Relaxed structures: Im-3m Ta(100) on Fm-3m CaS(100)

8 cells of Ta(100) on 5 of CaS(100), with [011] along [01-3]; the film is strained by −3.5% and −3.5% in the plane and +4.8% along its normal. The learned potential PET-MAD placed the film on the substrate, for up to three pairs of terminations. DFT then relaxed up to 6 Å on each side of the interface, with the rest of the substrate held and the rest of the film rigid, and the same atoms of each slab alone.

The interface (Ca35S35Ta56), relaxed in r2SCAN+rVV10:
126
Lattice="4.0193 8.0386 0 -8.0386 4.0193 0 0 0 43.2" pbc="T T F"
S -2.006 2.008 6.742
S -6.026 6.027 6.742
S -2.006 6.027 6.742
S 2.013 6.027 6.742
S -2.006 10.046 6.742
Ca -4.016 4.017 6.824
Ca 0.003 4.017 6.824
Ca -4.016 8.036 6.824
Ca 0.003 8.036 6.824
Ca -4.016 12.055 6.824
S 0 -0.001 9.617
Ca -2.007 2.009 9.582
S -4.019 4.019 9.617
S 0 4.019 9.617
Ca -6.027 6.028 9.582
Ca -2.007 6.028 9.582
Ca 2.012 6.028 9.582
S -4.019 8.038 9.617
S 0 8.038 9.617
Ca -2.007 10.047 9.582
Ca 0 0 12.44
S -2.01 2.01 12.44
Ca -4.019 4.019 12.44
Ca 0 4.019 12.44
S -6.029 6.029 12.44
S -2.01 6.029 12.44
S 2.01 6.029 12.44
Ca -4.019 8.039 12.44
Ca 0 8.039 12.44
S -2.01 10.048 12.44
S 0 0 15.282
Ca -2.01 2.01 15.282
S -4.019 4.019 15.282
S 0 4.019 15.282
Ca -6.029 6.029 15.282
Ca -2.01 6.029 15.282
Ca 2.01 6.029 15.282
S -4.019 8.039 15.282
S 0 8.039 15.282
Ca -2.01 10.048 15.282
Ca 0 0 18.124
S -2.01 2.01 18.124
Ca -4.019 4.019 18.124
Ca 0 4.019 18.124
S -6.029 6.029 18.124
S -2.01 6.029 18.124
S 2.01 6.029 18.124
Ca -4.019 8.039 18.124
Ca 0 8.039 18.124
S -2.01 10.048 18.124
S -4.023 4.002 20.927
S 0.004 4.036 20.925
Ca -6.028 6.029 20.898
S -4.002 8.035 20.927
S 4.002 8.042 20.925
Ca -2.011 2.019 20.977
Ca -2.009 6.02 20.979
Ca 2.018 6.03 20.977
S 0 8.039 21.015
Ca -2.019 10.047 20.979
Ca 0.038 0.086 23.681
Ca 0.088 3.979 23.682
Ca -4.103 4.057 23.685
S -6.029 6.027 23.68
Ca -4.06 7.952 23.686
Ca -0.001 8.039 23.829
S -1.95 2.122 23.938
S -2.068 5.918 23.937
S 2.12 5.971 23.936
S -2.123 10.108 23.939
Ta -2.002 4.024 26.187
Ta -4.028 10.053 26.187
Ta -6.033 6.019 26.268
Ta -1.405 1.175 26.354
Ta -5.203 2.623 26.358
Ta 1.166 5.436 26.35
Ta -2.61 6.866 26.354
Ta -0.002 8.045 26.807
Ta 0.01 3.08 27.864
Ta -7.101 4.029 27.869
Ta -4.026 4.961 27.862
Ta -4.963 8.031 27.857
Ta -3.052 2.111 28.201
Ta -0.968 5.935 28.206
Ta 2.104 7.073 28.205
Ta -2.111 9.008 28.203
Ta -6.029 6.032 29.575
Ta -0.964 1.05 29.773
Ta -5.067 3.058 29.772
Ta -2.01 4.02 29.768
Ta 1.047 4.984 29.773
Ta -3.058 6.994 29.771
Ta -4.021 10.049 29.768
Ta -0.001 8.04 29.876
Ta -3.016 2.011 31.488
Ta -0.001 3.016 31.488
Ta -7.035 4.021 31.488
Ta -4.021 5.025 31.488
Ta -1.006 6.03 31.488
Ta 2.008 7.035 31.488
Ta -5.025 8.04 31.488
Ta -2.011 9.045 31.488
Ta -1.008 1.006 33.23
Ta -5.027 3.015 33.23
Ta -2.013 4.02 33.23
Ta 1.002 5.025 33.23
Ta -6.032 6.03 33.23
Ta -3.018 7.035 33.23
Ta -0.003 8.04 33.23
Ta -4.023 10.049 33.23
Ta -3.018 2.011 34.955
Ta -0.004 3.016 34.955
Ta -7.038 4.021 34.955
Ta -4.023 5.025 34.955
Ta -1.009 6.03 34.955
Ta 2.006 7.035 34.955
Ta -5.028 8.04 34.955
Ta -2.014 9.045 34.955
Ta -1.011 1.008 36.516
Ta -5.03 3.018 36.516
Ta -2.015 4.022 36.516
Ta 0.999 5.027 36.516
Ta -6.035 6.032 36.516
Ta -3.02 7.037 36.516
Ta -0.006 8.042 36.516
Ta -4.025 10.051 36.516

The strained slab of Im-3m Ta(100) alone (Ta56), relaxed in r2SCAN+rVV10:
56
Lattice="4.0193 8.0386 0 -8.0386 4.0193 0 0 0 24" pbc="T T F"
Ta -1.003 1.009 6.917
Ta -5.023 3.019 6.917
Ta -2.008 4.024 6.917
Ta 1.006 5.029 6.917
Ta -6.027 6.033 6.917
Ta -3.013 7.038 6.917
Ta 0.001 8.043 6.917
Ta -4.018 10.053 6.917
Ta -3.013 2.014 8.536
Ta 0.002 3.019 8.536
Ta -7.032 4.024 8.536
Ta -4.017 5.028 8.536
Ta -1.003 6.033 8.536
Ta 2.012 7.038 8.536
Ta -5.022 8.043 8.536
Ta -2.008 9.048 8.536
Ta -1.003 1.009 10.233
Ta -5.022 3.018 10.233
Ta -2.008 4.023 10.233
Ta 1.007 5.028 10.233
Ta -6.027 6.033 10.233
Ta -3.012 7.038 10.233
Ta 0.002 8.043 10.233
Ta -4.017 10.052 10.233
Ta -3.012 2.014 11.997
Ta 0.002 3.018 11.997
Ta -7.032 4.023 11.997
Ta -4.017 5.028 11.997
Ta -1.003 6.033 11.997
Ta 2.012 7.038 11.997
Ta -5.022 8.043 11.997
Ta -2.007 9.047 11.997
Ta -1.005 1.008 13.739
Ta -5.024 3.018 13.739
Ta -2.01 4.023 13.739
Ta 1.005 5.028 13.739
Ta -6.029 6.033 13.739
Ta -3.014 7.037 13.739
Ta 0 8.042 13.739
Ta -4.019 10.052 13.739
Ta -3.015 2.014 15.464
Ta 0 3.019 15.464
Ta -7.034 4.023 15.464
Ta -4.02 5.028 15.464
Ta -1.005 6.033 15.464
Ta 2.009 7.038 15.464
Ta -5.025 8.043 15.464
Ta -2.01 9.047 15.464
Ta -1.007 1.011 17.025
Ta -5.027 3.02 17.025
Ta -2.012 4.025 17.025
Ta 1.002 5.03 17.025
Ta -6.031 6.035 17.025
Ta -3.017 7.04 17.025
Ta -0.002 8.044 17.025
Ta -4.022 10.054 17.025
